Relaxed surfaces of WO3 (P63)

Miller indices refer to the conventional cell with roughly a = 7.4 Å, c = 7.7 Å. A slab's termination, or an adsorbate's site, needn't be the most stable one. Unless it was free, the lattice is the bulk crystal's, which may come from another functional.

A (10-10) slab (36 O and 12 W atoms), relaxed in r2SCAN with the first 12 atoms held:
48
Lattice="7.3705 0 0 0 7.6234 0 0 0 27.4747" pbc="T T F"
O 1.322 2.064 12.406
O 6.02 2.064 12.356
O 1.356 5.612 12.355
O 6.047 5.612 12.411
O 0.023 0.047 13.545
W 0.218 5.908 13.722
W 7.152 2.097 13.753
O 7.348 3.858 13.929
O 1.323 1.8 15.064
O 6.015 1.8 15.12
O 1.351 5.875 15.118
O 6.048 5.875 15.069
O 3.679 4.008 6.619
W 3.664 3.918 8.296
O 5.015 2.521 8.684
O 2.428 2.61 8.765
O 2.383 5.341 8.804
O 4.918 5.221 8.946
O 0.051 2.175 10.082
O 7.359 5.558 10.11
O 1.674 0.069 10.328
O 5.722 0.048 10.399
W 5.629 2.137 10.387
W 1.718 5.911 10.424
W 1.987 2.17 10.717
W 5.402 5.91 10.716
O 5.322 3.814 10.846
O 3.722 1.671 10.926
O 2.202 3.919 10.863
O 3.656 6.076 11.094
O 3.714 2.264 16.381
O 3.649 5.483 16.549
O 2.049 0.002 16.629
O 5.169 0.108 16.611
W 1.969 2.098 16.758
W 5.384 5.981 16.758
W 5.653 2.099 17.051
O 1.648 3.859 17.076
O 5.697 3.881 17.147
W 1.741 5.948 17.088
O 0.011 1.746 17.365
O 7.32 5.987 17.393
O 2.453 1.409 18.529
O 4.987 1.529 18.671
O 4.943 6.422 18.709
O 2.355 6.332 18.79
W 3.706 0.106 19.178
O 3.692 0.197 20.856

A (10-10) slab (36 O and 12 W atoms), relaxed in r2SCAN with the first 20 atoms held:
48
Lattice="7.3705 0 0 0 7.6234 0 0 0 26.1797" pbc="T T F"
O 3.714 2.064 11.465
O 3.653 5.612 11.461
W 1.938 2.097 11.747
O 1.688 3.858 11.828
W 5.405 5.908 11.763
O 5.705 3.858 11.867
O 5.35 0.047 12.021
O 1.998 0.047 12.06
W 5.651 2.097 12.125
W 1.747 5.908 12.141
O 0.032 1.8 12.427
O 7.342 5.875 12.423
O 2.335 2.064 13.755
O 5.007 2.064 13.804
O 2.362 5.612 13.809
O 5.041 5.612 13.753
O 3.708 0.047 14.943
W 3.904 5.908 15.12
W 3.467 2.097 15.151
O 3.663 3.858 15.328
O 0.893 2.597 6.93
O 1.258 5.595 7.402
O 1.293 1.518 7.505
O 5.725 1.878 7.502
W 6.972 2 8.63
O 7.164 7.521 8.618
W 0.309 5.767 8.802
O 7.125 3.91 8.884
O 1.342 1.824 10.113
O 5.953 5.848 10.098
O 6.02 1.835 10.2
O 1.479 5.864 10.161
O 2.183 1.88 16.595
O 4.975 1.867 16.619
O 2.397 5.883 16.61
O 5.167 5.888 16.592
W 5.39 1.967 18.328
W 1.974 5.797 18.318
W 1.833 1.975 18.365
O 1.89 3.886 18.392
O 5.472 3.872 18.383
W 5.528 5.793 18.361
O 1.855 0.06 18.528
O 5.506 0.073 18.545
O 0.029 5.755 18.644
O 7.334 1.992 18.668
O 3.64 1.988 19.089
O 3.72 5.774 19.084

A (11-20) slab (54 O and 18 W atoms), relaxed in r2SCAN:
72
Lattice="7.6234 0 0 0 12.7661 0 0 0 25.8606" pbc="T T F"
O 7.577 12.763 6.675
O 5.633 3.672 7.259
O 5.63 9.09 7.26
W 7.48 12.763 8.353
O 6.304 1.376 8.734
O 6.302 11.383 8.733
O 1.319 1.314 8.841
O 1.317 11.443 8.842
W 5.873 3.342 8.896
W 5.874 9.421 8.897
O 3.657 2.914 8.967
O 0.094 3.531 9.026
O 0.092 9.227 9.025
O 3.655 9.847 8.97
W 1.935 2.944 9.46
W 1.935 9.814 9.462
O 5.543 4.989 9.68
O 5.54 7.771 9.682
O 2.06 4.946 9.751
O 2.058 7.816 9.756
O 0.001 6.381 10.815
W 2.062 6.377 10.901
O 5.63 2.64 10.989
O 5.632 10.122 10.988
W 5.863 6.385 11.108
O 1.963 2.609 11.16
O 3.809 6.38 11.209
O 1.961 10.155 11.163
O 5.818 4.984 12.305
O 5.82 7.778 12.305
O 1.771 5.018 12.382
O 1.774 7.744 12.387
W 5.833 3.012 12.692
W 5.834 9.76 12.694
O 0 3.048 12.861
O 0 9.717 12.863
O 3.811 3.335 12.999
O 3.812 9.432 12.997
W 2.021 3.371 13.169
W 2.022 9.39 13.166
O 5.583 1.365 13.479
O 5.585 11.405 13.474
O 2.006 1.399 13.556
O 2.008 11.371 13.555
O 7.621 0.003 14.651
O 5.775 3.774 14.7
O 5.772 8.994 14.698
W 2.051 12.764 14.752
O 1.818 3.743 14.872
O 1.82 9.027 14.872
O 3.813 0.002 15.046
W 5.874 0.006 14.959
O 5.872 1.437 16.11
O 5.869 11.333 16.104
O 1.731 1.394 16.18
O 1.729 11.378 16.179
W 5.747 3.439 16.401
W 5.747 9.335 16.398
O 3.905 2.852 16.835
O 3.903 9.922 16.836
O 7.468 3.469 16.894
O 7.467 9.302 16.891
W 2.062 3.041 16.964
O 5.131 5.069 17.019
O 5.128 7.706 17.019
W 2.062 9.728 16.964
O 2.492 5.007 17.127
O 2.49 7.766 17.128
W 3.668 6.386 17.508
O 1.821 2.712 18.601
O 1.818 10.059 18.6
O 3.765 6.386 19.186
